Relaxed surfaces of Cs2PbO2 (P-1)

Miller indices refer to the conventional cell with roughly a = 7.9 Å, b = 8.1 Å, c = 11.0 Å, alpha = 76.9°, beta = 70.6°, gamma = 61.2°. A slab's termination, or an adsorbate's site, needn't be the most stable one. Unless it was free, the lattice is the bulk crystal's, which may come from another functional.

A (011) slab (16 Cs, 16 O and 8 Pb atoms), relaxed in r2SCAN+rVV10:
40
Lattice="7.7978 0 0 0.2579 11.9266 0 0 0 25.7557" pbc="T T F"
Cs 1.263 10.618 8.054
Cs 5.175 11.032 8.13
Cs 1.126 6.752 8.241
Pb 5.023 7.259 8.4
Cs 4.952 2.894 8.498
O 3.447 8.672 8.555
O 7.223 1.061 8.727
O 6.748 8.632 8.786
O 2.706 1.015 8.935
Pb 1.013 2.443 8.876
O 5.209 6.834 10.58
O 0.668 6.964 11.047
Pb 6.821 8.305 10.998
O 1.25 2.415 11.13
Pb 2.945 0.984 11.159
O 4.529 2.392 11.3
Cs 3.03 8.738 11.332
Cs 2.959 4.933 11.449
Cs 6.848 0.477 11.518
Cs 6.769 4.569 11.57
Cs 1.061 2.855 14.186
Cs 0.982 6.948 14.238
Cs 4.872 2.492 14.306
Cs 5.058 10.613 14.423
O 3.301 5.032 14.455
O 6.581 5.01 14.625
Pb 4.886 6.44 14.597
O 7.163 0.461 14.709
Pb 1.267 11.046 14.758
O 2.621 0.59 15.176
O 5.125 6.409 16.82
Pb 6.817 4.981 16.88
O 0.607 6.364 17.029
O 1.34 10.719 16.97
O 4.641 10.68 17.201
Cs 2.878 4.531 17.258
Pb 2.807 0.166 17.356
Cs 6.704 0.673 17.514
Cs 2.913 8.319 17.626
Cs 6.825 8.733 17.701

A (001) slab (16 Cs, 16 O and 8 Pb atoms), relaxed in r2SCAN+rVV10 with the first 22 atoms held:
40
Lattice="7.7978 0 0 3.9151 7.0055 0 0 0 37.0916" pbc="T T F"
O 4.941 0.54 13.078
O 8.202 1.042 13.269
Cs 8.566 3.653 15.016
Cs 2.702 0.182 15.108
Cs 6.49 0.085 15.498
Pb 4.659 3.698 15.629
O 3.086 2.709 16.635
O 6.357 2.893 16.807
O 4.873 5.483 16.996
O 8.144 5.667 17.167
Pb 6.57 4.679 18.174
Cs 0.824 1.287 18.304
Cs 4.613 1.189 18.695
Cs 2.664 4.724 18.787
O 6.91 0.329 20.534
O 2.374 0.831 20.724
Pb 4.673 6.615 21.668
Cs 6.431 2.782 21.93
Cs 8.456 6.281 21.987
Pb 2.416 2.448 22.249
O 0.8 1.226 23.193
O 4.061 1.728 23.384
Cs 4.998 0.823 8.544
O 7.281 6.844 10.396
O 10.431 6.996 10.635
Cs 4.938 5.658 11.586
Pb 8.759 5.911 11.602
Cs 2.733 2.151 11.877
Pb 6.573 1.704 12.088
Cs 6.316 0.845 25.227
Cs 4.382 4.297 25.151
Pb 8.31 4.344 25.627
Cs 2.455 0.828 25.652
O 6.733 3.377 26.66
O 2.125 3.546 26.911
O 8.447 6.091 27.002
O 3.929 6.333 27.329
Pb 10.095 5.328 28.258
Cs 8.094 1.902 28.586
Cs 6.192 5.271 28.653

A (010) slab (16 Cs, 16 O and 8 Pb atoms), relaxed in r2SCAN+rVV10:
40
Lattice="7.7978 0 0 -3.6572 10.1376 0 0 0 29.5525" pbc="T T F"
Cs 3.19 7.848 8.26
Pb -0.819 7.857 8.75
Cs 1.187 4.442 9.168
Pb 5.076 4.74 9.556
O 0.854 8.86 9.551
O -2.355 9.058 9.573
O -0.988 5.815 10.538
O 3.468 5.804 10.458
Cs 6.829 0.757 10.661
Cs 3.045 0.987 10.658
O 5.342 3.281 11.205
O 0.732 3.1 11.616
Cs 1.255 7.493 11.933
Cs -2.652 7.803 12.053
Pb -0.864 4.297 12.303
Cs 3.134 4.23 12.84
O -0.322 9.672 13.312
O 2.951 9.497 13.48
Cs 1.015 1.123 14.143
Pb 4.92 0.557 14.255
Pb 3.168 8.159 15.297
Cs -0.725 7.593 15.409
O 1.48 9.357 16.072
O -3.045 9.182 16.24
Cs 4.954 4.486 16.712
Pb 1.154 4.419 17.249
Cs 2.942 0.913 17.499
Cs 6.833 1.224 17.62
O -0.441 5.616 17.937
O 2.746 5.435 18.347
Cs -2.755 7.73 18.895
Cs 1.259 7.959 18.891
O 1.278 2.901 19.015
O 4.62 2.912 19.095
Pb 3.012 3.976 19.997
O -1.012 9.796 19.98
O 3.577 9.994 20.002
Cs -0.897 4.275 20.385
Pb 1.109 0.859 20.802
Cs 4.898 0.868 21.292
